Relaxed structures: P63/mmc CuAlO2(10-10) on P63/mmc WSe2(0001)

2 cells of CuAlO2(10-10) on 7 of WSe2(0001), with [1-210] along [1-100]; the film is strained by +2.2% and +0.8% in the plane and −0.7% along its normal. The learned potential PET-MAD placed the film on the substrate, for up to three pairs of terminations. DFT then relaxed up to 6 Å on each side of the interface, with the rest of the substrate held and the rest of the film rigid, and the same atoms of each slab alone.

The interface (32 Al, 32 Cu, 64 O, 56 Se and 28 W atoms), relaxed in r2SCAN+rVV10:
212
Lattice="0 5.7146 0 -11.5476 -2.8573 0 0 0 57.6" pbc="T T F"
Se -9.892 -1.912 6.541
Se -11.541 0.946 6.541
Se -8.242 0.946 6.541
Se -4.942 0.946 6.541
Se -1.643 0.946 6.541
Se -6.592 3.803 6.541
Se -3.293 3.803 6.541
W -11.544 -0.959 8.205
W -8.245 -0.959 8.205
W -4.945 -0.959 8.205
W -9.894 1.898 8.205
W -6.595 1.898 8.205
W -3.296 1.898 8.205
W -1.646 4.755 8.205
Se -9.894 -1.912 9.865
Se -11.544 0.945 9.865
Se -8.245 0.945 9.865
Se -4.945 0.945 9.865
Se -1.646 0.945 9.865
Se -6.595 3.803 9.865
Se -3.296 3.802 9.865
Se -8.248 -0.952 13.181
Se -4.949 -0.952 13.181
Se -9.898 1.905 13.181
Se -6.599 1.905 13.181
Se -3.299 1.905 13.181
Se 0 1.905 13.181
Se -1.65 4.762 13.181
W -9.898 -1.905 14.848
W -8.248 0.952 14.848
W -4.949 0.952 14.848
W -1.65 0.952 14.848
W -6.599 3.81 14.848
W -3.299 3.81 14.848
W 0 3.81 14.848
Se -8.248 -0.952 16.514
Se -4.949 -0.952 16.514
Se -9.898 1.905 16.514
Se -6.599 1.905 16.514
Se -3.299 1.905 16.514
Se 0 1.905 16.514
Se -1.65 4.762 16.514
Se -9.898 -1.905 19.723
Se -8.248 0.952 19.723
Se -4.949 0.952 19.723
Se -1.65 0.952 19.723
Se -6.599 3.81 19.723
Se -3.299 3.81 19.723
Se 0 3.81 19.723
W -8.248 -0.952 21.389
W -4.949 -0.952 21.389
W -9.898 1.905 21.389
W -6.599 1.905 21.389
W -3.299 1.905 21.389
W 0 1.905 21.389
W -1.65 4.762 21.389
Se -9.898 -1.905 23.055
Se -8.248 0.952 23.055
Se -4.949 0.952 23.055
Se -1.65 0.952 23.055
Se -6.599 3.81 23.055
Se -3.299 3.81 23.055
Se 0 3.81 23.055
Se -4.963 -0.934 26.331
Se -3.304 1.915 26.33
Se -1.645 4.78 26.332
Se -11.54 -0.936 26.353
Se -8.257 -0.933 26.363
Se -9.898 1.924 26.363
Se -6.616 1.921 26.354
W -9.9 -1.889 28.033
W -8.255 0.968 28.033
W -4.954 0.97 28.004
W -1.654 0.97 28.004
W -6.603 3.827 28.016
W -3.304 3.825 27.985
W -0.005 3.826 28.016
Se -8.242 -0.939 29.701
Se -4.938 -0.933 29.653
Se -9.914 1.919 29.702
Se -6.597 1.922 29.685
Se -3.303 1.923 29.669
Se -0.01 1.922 29.684
Se -1.671 4.781 29.653
O -5.153 0.474 32.443
Cu -3.279 0.475 32.421
O -1.405 0.474 32.443
O -5.154 3.33 32.44
Cu -3.28 3.331 32.432
O -1.405 3.33 32.44
Al -5.949 -0.955 33.222
Al -5.955 1.902 33.216
Al -0.605 1.902 33.216
Al -0.61 4.759 33.221
O -10.968 -2.386 33.906
O -10.969 0.472 33.906
O -7.139 0.472 33.906
O -7.138 3.33 33.906
Cu -9.053 0.472 34.015
Cu -9.053 3.329 34.016
O -5.177 -0.957 34.89
O -5.179 1.901 34.888
Cu -3.28 1.901 34.883
O -1.381 1.901 34.887
Cu -3.279 4.758 34.882
O -1.382 4.758 34.89
Al -6.193 0.473 35.633
Al -0.366 0.472 35.632
Al -6.193 3.329 35.633
Al -0.366 3.329 35.633
O -10.939 -0.957 36.433
Cu -9.053 -0.957 36.43
O -7.168 -0.956 36.433
O -10.939 1.9 36.433
Cu -9.053 1.901 36.43
O -7.168 1.901 36.433
O -5.193 0.472 37.265
Cu -3.28 0.472 37.259
O -1.367 0.473 37.264
O -5.193 3.328 37.265
Cu -3.28 3.329 37.259
O -1.367 3.33 37.264
Al -6.167 -0.956 38.072
Al -6.167 1.901 38.072
Al -0.394 1.901 38.071
Al -0.394 4.758 38.071
O -10.954 -2.393 38.885
O -10.954 0.464 38.885
Cu -9.054 0.472 38.886
O -7.153 0.482 38.885
Cu -9.054 3.329 38.886
O -7.153 3.339 38.885
O -5.18 -0.965 39.697
O -5.18 1.893 39.697
Cu -3.28 1.9 39.696
O -1.38 1.911 39.696
Cu -3.28 4.758 39.696
O -1.38 4.768 39.696
Al -6.167 0.472 40.509
Al -0.394 0.472 40.508
Al -6.167 3.329 40.509
Al -0.394 3.329 40.508
O -10.954 -0.965 41.322
Cu -9.054 -0.957 41.323
O -7.153 -0.947 41.321
O -10.954 1.893 41.322
Cu -9.054 1.901 41.323
O -7.153 1.911 41.321
O -5.18 0.464 42.134
Cu -3.28 0.472 42.133
O -1.38 0.482 42.133
O -5.18 3.321 42.134
Cu -3.28 3.329 42.133
O -1.38 3.34 42.133
Al -6.167 -0.956 42.946
Al -6.167 1.901 42.946
Al -0.394 1.901 42.945
Al -0.394 4.758 42.945
O -10.954 -2.393 43.758
O -10.954 0.464 43.758
Cu -9.054 0.472 43.76
O -7.153 0.482 43.758
Cu -9.054 3.329 43.76
O -7.153 3.339 43.758
O -5.18 -0.965 44.571
O -5.18 1.893 44.571
Cu -3.28 1.9 44.57
O -1.38 1.911 44.57
Cu -3.28 4.758 44.57
O -1.38 4.768 44.57
Al -6.167 0.472 45.382
Al -0.394 0.472 45.382
Al -6.167 3.329 45.382
Al -0.394 3.329 45.382
O -10.967 -0.958 46.191
Cu -9.054 -0.958 46.195
O -7.14 -0.956 46.192
O -10.967 1.9 46.191
Cu -9.054 1.9 46.195
O -7.14 1.901 46.192
O -5.164 0.471 47.025
Cu -3.279 0.47 47.035
O -1.394 0.473 47.025
O -5.164 3.329 47.025
Cu -3.279 3.328 47.035
O -1.394 3.33 47.025
Al -6.142 -0.957 47.826
Al -6.142 1.901 47.826
Al -0.417 1.901 47.826
Al -0.417 4.758 47.826
O -10.949 -2.386 48.569
O -10.949 0.471 48.569
Cu -9.053 0.47 48.573
O -7.156 0.472 48.57
Cu -9.053 3.327 48.573
O -7.156 3.329 48.57
Cu -3.278 1.897 49.448
Cu -3.278 4.754 49.448
O -5.198 -0.958 49.562
O -5.198 1.899 49.562
O -1.358 1.901 49.562
O -1.358 4.759 49.562
Al -6.395 0.473 50.252
Al -0.162 0.472 50.251
Al -6.395 3.331 50.252
Al -0.162 3.329 50.251
O -10.925 -0.957 51.04
Cu -9.053 -0.958 51.046
O -7.181 -0.956 51.041
O -10.925 1.9 51.04
Cu -9.053 1.899 51.046
O -7.181 1.901 51.041

The strained slab of P63/mmc CuAlO2(10-10) alone (32 Al, 32 Cu and 64 O atoms), relaxed in r2SCAN+rVV10:
128
Lattice="0 5.7146 0 -11.5476 -2.8573 0 0 0 32" pbc="T T F"
O -5.153 0.471 6.696
Cu -3.281 0.471 6.714
O -1.408 0.471 6.695
O -5.153 3.328 6.696
Cu -3.281 3.328 6.714
O -1.408 3.328 6.695
Al -5.933 -0.958 7.489
Al -5.933 1.9 7.489
Al -0.629 1.9 7.488
Al -0.628 4.757 7.488
O -10.975 -2.387 8.174
O -10.975 0.47 8.175
O -7.135 0.471 8.175
O -7.135 3.328 8.175
Cu -9.055 0.47 8.304
Cu -9.055 3.327 8.304
O -5.178 -0.958 9.162
O -5.178 1.899 9.162
Cu -3.281 1.899 9.16
O -1.384 1.9 9.161
Cu -3.281 4.756 9.16
O -1.385 4.757 9.161
Al -6.196 0.471 9.903
Al -0.366 0.471 9.902
Al -6.196 3.328 9.903
Al -0.366 3.328 9.903
O -10.94 -0.959 10.704
Cu -9.055 -0.958 10.704
O -7.17 -0.957 10.704
O -10.94 1.899 10.704
Cu -9.055 1.899 10.704
O -7.171 1.9 10.704
O -5.196 0.47 11.536
Cu -3.281 0.471 11.532
O -1.367 0.472 11.535
O -5.196 3.328 11.536
Cu -3.282 3.328 11.532
O -1.367 3.329 11.535
Al -6.169 -0.958 12.346
Al -6.169 1.9 12.346
Al -0.395 1.899 12.345
Al -0.395 4.757 12.345
O -10.955 -2.394 13.158
O -10.955 0.463 13.158
Cu -9.055 0.471 13.16
O -7.155 0.481 13.158
Cu -9.055 3.328 13.16
O -7.155 3.338 13.158
O -5.182 -0.966 13.971
O -5.182 1.891 13.971
Cu -3.282 1.899 13.97
O -1.382 1.91 13.97
Cu -3.282 4.757 13.97
O -1.382 4.767 13.97
Al -6.169 0.471 14.783
Al -0.395 0.471 14.782
Al -6.169 3.328 14.783
Al -0.395 3.328 14.782
O -10.955 -0.966 15.595
Cu -9.055 -0.958 15.597
O -7.155 -0.948 15.595
O -10.955 1.891 15.595
Cu -9.055 1.899 15.597
O -7.155 1.91 15.595
O -5.182 0.463 16.407
Cu -3.282 0.471 16.406
O -1.382 0.481 16.407
O -5.182 3.32 16.407
Cu -3.282 3.328 16.406
O -1.382 3.339 16.407
Al -6.169 -0.958 17.219
Al -6.169 1.9 17.219
Al -0.395 1.899 17.218
Al -0.395 4.757 17.218
O -10.955 -2.394 18.032
O -10.955 0.463 18.032
Cu -9.055 0.471 18.034
O -7.155 0.481 18.032
Cu -9.055 3.328 18.034
O -7.155 3.338 18.032
O -5.182 -0.966 18.844
O -5.182 1.891 18.844
Cu -3.282 1.899 18.843
O -1.382 1.91 18.843
Cu -3.282 4.757 18.843
O -1.382 4.767 18.843
Al -6.169 0.471 19.656
Al -0.395 0.471 19.655
Al -6.169 3.328 19.656
Al -0.395 3.328 19.655
O -10.969 -0.959 20.465
Cu -9.055 -0.959 20.469
O -7.142 -0.957 20.465
O -10.969 1.899 20.465
Cu -9.055 1.899 20.469
O -7.142 1.9 20.465
O -5.166 0.47 21.298
Cu -3.281 0.469 21.308
O -1.395 0.472 21.298
O -5.166 3.327 21.298
Cu -3.281 3.326 21.308
O -1.395 3.329 21.298
Al -6.144 -0.958 22.099
Al -6.144 1.9 22.099
Al -0.419 1.899 22.099
Al -0.419 4.757 22.099
O -10.95 -2.387 22.843
O -10.95 0.47 22.843
Cu -9.054 0.469 22.847
O -7.158 0.471 22.843
Cu -9.054 3.326 22.847
O -7.158 3.328 22.843
Cu -3.28 1.895 23.721
Cu -3.28 4.753 23.721
O -5.2 -0.96 23.836
O -5.2 1.898 23.836
O -1.36 1.9 23.836
O -1.36 4.758 23.836
Al -6.397 0.472 24.525
Al -0.163 0.471 24.524
Al -6.397 3.33 24.525
Al -0.163 3.328 24.524
O -10.927 -0.958 25.314
Cu -9.055 -0.959 25.32
O -7.183 -0.957 25.314
O -10.927 1.899 25.314
Cu -9.055 1.898 25.32
O -7.183 1.9 25.314
